Relaxed surfaces of BaTlCu2Ag2Se4 (Cmm2)

Miller indices refer to the conventional cell with roughly a = 5.7 Å, b = 13.7 Å, c = 5.9 Å. A slab's termination, or an adsorbate's site, needn't be the most stable one. Unless it was free, the lattice is the bulk crystal's, which may come from another functional.

A (021) slab (6 Ag, 3 Ba, 6 Cu, 12 Se and 3 Tl atoms), relaxed in r2SCAN with the first 10 atoms held:
30
Lattice="5.8266 0 0 -2.9133 9.002 0 0 0 28.0023" pbc="T T F"
Tl 0 7.187 12.313
Se 2.913 1.293 13.166
Ag 1.457 3.589 13.415
Ag 4.37 3.589 13.415
Se 2.913 5.859 13.662
Ba 0 0.075 14.621
Se 0 7.411 15.529
Cu -1.457 5.408 15.637
Cu 1.457 5.408 15.637
Se 0 3.383 15.689
Tl 0 3.182 8.095
Se 0 6.566 8.62
Se 2.913 2.179 9.116
Ag -1.374 8.704 9.217
Ag 1.374 8.704 9.217
Ba 2.913 5.456 10.223
Se 0 3.769 11.11
Cu 1.546 1.837 11.172
Cu 4.281 1.837 11.172
Se 2.913 8.84 11.286
Tl 2.913 1.826 16.787
Se 2.913 4.905 17.572
Se 0 0.467 17.905
Ag -1.432 7.059 17.954
Ag 1.432 7.059 17.954
Ba 0 3.665 19.051
Cu 1.686 0.277 19.493
Cu 4.141 0.277 19.493
Se 2.913 2.224 20.102
Se 0 7.334 20.194
